Relaxed surfaces of LuZr (P-6m2)

Miller indices refer to the conventional cell with roughly a = 3.4 Å, c = 5.3 Å. A slab's termination, or an adsorbate's site, needn't be the most stable one. Unless it was free, the lattice is the bulk crystal's, which may come from another functional.

A (10-11) slab (6 Lu and 6 Zr atoms, net moment 1.7 μB), relaxed in r2SCAN with the first 4 atoms held:
12
Lattice="3.3662 0 0 1.6831 6.0081 0 0 0 28.4102" pbc="T T F"
Zr 3.366 5.004 12.718
Lu 3.366 1.765 13.143
Zr 1.683 3.59 15.267
Lu 1.683 0.35 15.692
Zr 1.683 1.732 7.841
Lu 3.367 4.557 7.991
Zr 3.366 0.45 10.133
Lu 1.684 3.225 10.582
Zr 3.366 2.139 17.871
Lu 1.683 4.887 18.25
Zr 1.683 0.827 20.178
Lu 3.366 3.503 20.817

A (10-10) slab (10 Lu and 10 Zr atoms, net moment 1.6 μB), relaxed in r2SCAN with the first 8 atoms held:
20
Lattice="6.2394 0 0 2.6073 5.6686 0 0 0 27.8726" pbc="T T F"
Zr 2.212 1.417 11.507
Zr 6.635 4.251 11.507
Lu 0 0 13.45
Lu 4.423 2.834 13.45
Zr 3.12 0 14.422
Zr 1.304 2.834 14.422
Lu 5.331 1.417 16.366
Lu 3.515 4.251 16.366
Lu -0.001 0 7.594
Lu 4.424 2.835 7.594
Zr 3.118 0.003 8.778
Zr 1.305 2.832 8.778
Lu 5.331 1.417 10.494
Lu 3.515 4.251 10.494
Zr 2.212 1.417 17.401
Zr 6.635 4.251 17.379
Lu 0.052 0.033 19.276
Lu 4.371 2.801 19.276
Zr 7.421 3.024 20.053
Zr 5.849 5.478 20.053

A (10-12) slab (7 Lu and 7 Zr atoms, net moment 1.8 μB), relaxed in r2SCAN with the first 6 atoms held:
14
Lattice="3.3662 0 0 0 7.8481 0 0 0 27.5991" pbc="T T F"
Lu 0 3.517 11.523
Zr 0 6.719 12.173
Lu 1.683 1.351 13.474
Zr 1.683 4.553 14.125
Lu 0 7.033 15.426
Zr 0 2.387 16.076
Lu 0 0.003 7.644
Zr 0 3.096 8.355
Lu 1.683 5.69 9.591
Zr 1.683 1.029 10.117
Lu 1.683 4.847 17.466
Zr 1.683 0.235 17.93
Lu 0 2.581 19.381
Zr 0 6.344 19.752

A (0001) slab (3 Lu and 3 Zr atoms, net moment 1.6 μB), relaxed in r2SCAN with the first 2 atoms held:
6
Lattice="3.3662 0 0 -1.6831 2.9152 0 0 0 28.3738" pbc="T T F"
Lu 0 0 12.873
Zr 0 1.943 15.5
Lu 0 0 7.667
Zr 0 1.943 10.185
Lu 0 0 18.16
Zr 0 1.943 20.715

A (20-23) slab (10 Lu and 10 Zr atoms, net moment 3.3 μB), relaxed in r2SCAN with the first 8 atoms held:
20
Lattice="3.3662 0 0 1.6831 13.6706 0 0 0 25.5094" pbc="T T F"
Lu 3.366 4.038 10.981
Zr 3.366 7.3 11.168
Lu 1.683 9.941 12.101
Zr 1.683 13.203 12.288
Lu 1.683 2.173 13.222
Zr 1.683 5.435 13.408
Lu 3.366 8.076 14.342
Zr 3.366 11.338 14.529
Lu 1.683 13.606 7.661
Zr 3.366 3.083 7.987
Lu 1.683 5.886 8.706
Zr 1.683 9.087 9.063
Lu 3.366 11.787 9.898
Zr 1.683 1.331 9.988
Lu 3.366 0.375 15.479
Zr 3.366 3.602 15.519
Lu 1.683 6.11 16.633
Zr 1.683 9.67 16.596
Zr 1.683 2.131 17.559
Lu 3.366 12.261 17.685

A (20-21) slab (8 Lu and 8 Zr atoms, net moment 2.5 μB), relaxed in r2SCAN with the first 8 atoms held:
16
Lattice="3.3662 0 0 1.6831 10.9039 0 0 0 25.306" pbc="T T F"
Lu 3.366 10.125 10.429
Zr 1.683 7.334 10.663
Lu 1.683 4.283 11.834
Zr 3.366 1.492 12.068
Lu 1.683 9.345 13.238
Zr 3.366 6.554 13.472
Lu 3.366 3.503 14.643
Zr 1.683 0.713 14.877
Lu 3.366 0.078 7.691
Zr 3.366 8.122 8.11
Lu 3.366 5.004 8.935
Zr 1.683 2.203 9.49
Zr 1.683 5.787 16.014
Lu 3.366 8.608 16.076
Zr 3.366 0.16 17.438
Lu 1.683 2.831 17.44

A (11-20) slab (7 Lu and 7 Zr atoms, net moment 0.8 μB), relaxed in r2SCAN:
14
Lattice="5.2535 0 0 0 5.8305 0 0 0 25.3386" pbc="T T F"
Lu 0 0.203 7.584
Zr 2.627 3.656 7.84
Lu 0 2.977 9.334
Zr 2.627 0.974 9.405
Lu 0 0.019 10.951
Zr 2.627 3.838 10.963
Zr 2.627 0.951 12.669
Lu 0 2.924 12.669
Lu 0 0.019 14.387
Zr 2.627 3.838 14.375
Zr 2.627 0.974 15.934
Lu 0 2.977 16.005
Zr 2.627 3.656 17.499
Lu 0 0.203 17.755

A (11-22) slab (16 Lu and 16 Zr atoms, net moment 5.3 μB), relaxed in r2SCAN:
32
Lattice="6.2394 0 0 0 11.6609 0 0 0 26.5772" pbc="T T F"
Lu 5.286 8.797 7.66
Zr 2.083 9.731 8
Lu 4.401 0.034 8.927
Lu 4.388 5.833 8.986
Zr 1.248 0.837 9.225
Zr 1.201 7.014 9.218
Lu 3.473 2.897 10.407
Lu 3.576 8.741 10.498
Zr 0.381 9.777 10.486
Zr 0.33 3.899 10.554
Zr 5.797 1.018 11.802
Zr 5.728 6.746 11.788
Lu 2.649 5.793 11.895
Lu 2.701 11.643 11.896
Zr 4.859 3.775 13.191
Lu 1.744 2.875 13.304
Lu 1.654 8.706 13.273
Zr 4.779 9.605 13.386
Lu 0.698 5.812 14.682
Lu 0.749 11.623 14.682
Zr 3.909 0.915 14.789
Zr 3.841 6.848 14.775
Zr 3.069 9.73 16.023
Lu 6.062 2.91 16.079
Zr 3.017 3.947 16.091
Lu 6.165 8.728 16.171
Zr 2.197 1.184 17.359
Zr 2.151 6.668 17.353
Lu 5.249 0.003 17.591
Lu 5.237 5.865 17.65
Zr 1.316 3.901 18.577
Lu 4.352 2.967 18.918

A (10-13) slab (7 Lu and 7 Zr atoms, net moment 0.5 μB), relaxed in r2SCAN with the first 6 atoms held:
14
Lattice="3.3662 0 0 1.6831 10.2023 0 0 0 24.4971" pbc="T T F"
Zr 3.366 5.724 10.622
Lu 1.683 0.206 10.872
Zr 1.683 3.225 12.123
Lu 1.683 7.909 12.374
Zr 3.366 0.726 13.625
Lu 3.366 5.41 13.875
Zr 1.683 0.263 7.769
Lu 1.683 5.376 7.981
Zr 1.683 8.298 9.209
Lu 3.366 2.695 9.306
Zr 3.366 8.404 14.965
Lu 1.683 2.85 15.443
Zr 1.683 6.381 16.436
Lu 3.366 0.086 16.805
